Relaxed surfaces of PdNi4 (I4/mmm)

Miller indices refer to the conventional cell with roughly a = 2.6 Å, c = 17.3 Å. A slab's termination, or an adsorbate's site, needn't be the most stable one. Unless it was free, the lattice is the bulk crystal's, which may come from another functional.

A (105) slab (20 Ni and 5 Pd atoms, net moment 17.7 μB), relaxed in r2SCAN+rVV10:
25
Lattice="2.5575 0 0 -1.2787 10.7882 0 0 0 22.699" pbc="T T F"
Pd 1.279 7.769 7.076
Ni 0 5.386 7.164
Ni 1.279 3.318 7.295
Ni 0 1.237 7.39
Ni 0 9.984 7.351
Ni 0 3.948 9.232
Pd 1.279 6.237 9.23
Ni 1.279 1.867 9.346
Ni 0 8.479 9.288
Ni 1.279 10.569 9.361
Ni 0 2.449 11.318
Pd 1.279 4.725 11.35
Ni 1.279 9.066 11.309
Ni 1.279 0.385 11.39
Ni 0 7.002 11.381
Ni 0 9.67 13.338
Ni 0 0.972 13.411
Ni 1.279 7.584 13.353
Pd 1.279 3.213 13.469
Ni 0 5.503 13.467
Ni 0 8.213 15.309
Ni 1.279 10.255 15.348
Ni 1.279 6.132 15.404
Ni 0 4.065 15.536
Pd 1.279 1.681 15.623

A (001) slab (8 Ni and 2 Pd atoms, net moment 6.7 μB), relaxed in r2SCAN+rVV10 with the first 4 atoms held:
10
Lattice="2.5575 0 0 0 2.5575 0 0 0 29.7696" pbc="T T F"
Ni 1.279 1.279 12.311
Ni 0 0 13.94
Pd 1.279 1.279 15.829
Ni 0 0 17.719
Pd 0 0 7.163
Ni 1.279 1.279 9.017
Ni 0 0 10.651
Ni 1.279 1.279 19.348
Ni 0 0 21.02
Ni 1.279 1.279 22.585

A (107) slab (48 Ni and 12 Pd atoms, net moment 42.3 μB), relaxed in r2SCAN+rVV10:
60
Lattice="2.5575 0 0 0 24.9503 0 0 0 24.9683" pbc="T T F"
Pd 0 0.194 7.094
Ni 1.279 2.253 7.72
Ni 0 14.595 7.789
Ni 1.279 16.595 8.034
Ni 0 4.229 8.066
Ni 1.279 6.281 8.268
Ni 0 18.649 8.264
Ni 0 8.33 8.448
Ni 1.279 20.706 8.462
Pd 1.279 10.672 8.72
Pd 0 23.013 8.676
Ni 1.279 0.32 9.326
Ni 0 12.805 9.357
Ni 0 2.405 9.79
Ni 1.279 14.841 9.782
Ni 1.279 4.474 10.083
Ni 0 16.921 10.075
Ni 0 6.556 10.272
Ni 1.279 19.01 10.268
Pd 1.279 8.827 10.621
Pd 0 21.283 10.638
Ni 0 11.035 11.023
Ni 1.279 23.497 11.019
Ni 0 0.592 11.415
Ni 1.279 13.08 11.449
Ni 1.279 2.673 11.864
Ni 0 15.16 11.859
Ni 0 4.73 12.109
Ni 1.279 17.204 12.108
Pd 1.279 6.981 12.479
Pd 0 19.434 12.489
Ni 0 9.212 12.861
Ni 1.279 21.686 12.86
Ni 1.279 11.256 13.109
Ni 0 23.742 13.104
Ni 0 13.335 13.519
Ni 1.279 0.873 13.553
Ni 0 2.918 13.949
Ni 1.279 15.38 13.945
Pd 1.279 5.132 14.33
Pd 0 17.588 14.347
Ni 0 7.405 14.7
Ni 1.279 19.859 14.696
Ni 1.279 9.494 14.894
Ni 0 21.941 14.886
Ni 0 11.575 15.186
Ni 1.279 24.01 15.179
Ni 0 1.145 15.643
Ni 1.279 13.611 15.611
Pd 0 15.743 16.248
Pd 1.279 3.402 16.292
Ni 0 5.709 16.507
Ni 1.279 18.086 16.521
Ni 1.279 7.767 16.704
Ni 0 20.134 16.7
Ni 0 9.82 16.934
Ni 1.279 22.186 16.902
Ni 1.279 11.821 17.18
Ni 0 24.162 17.248
Pd 1.279 1.271 17.874

A (103) slab (20 Ni and 5 Pd atoms, net moment 17.7 μB), relaxed in r2SCAN+rVV10:
25
Lattice="2.5575 0 0 -1.2787 9.4985 0 0 0 25.4754" pbc="T T F"
Ni 0 3.191 7.402
Ni 1.279 1.204 7.71
Pd 1.279 8.493 7.911
Ni 0 6.174 8.424
Ni 1.279 4.239 9.101
Ni 0 2.181 9.57
Ni 1.279 0.114 9.939
Pd 1.279 7.382 10.315
Ni 0 5.176 10.865
Ni 1.279 3.174 11.397
Ni 0 1.122 11.796
Ni 0 8.616 12.259
Pd 1.279 6.4 12.738
Ni 0 4.184 13.216
Ni 1.279 2.179 13.68
Ni 0 0.127 14.078
Ni 0 7.623 14.611
Pd 1.279 5.418 15.161
Ni 0 3.187 15.536
Ni 1.279 1.12 15.905
Ni 1.279 8.56 16.374
Ni 0 6.626 17.051
Pd 1.279 4.307 17.565
Ni 0 2.097 17.765
Ni 1.279 0.111 18.073
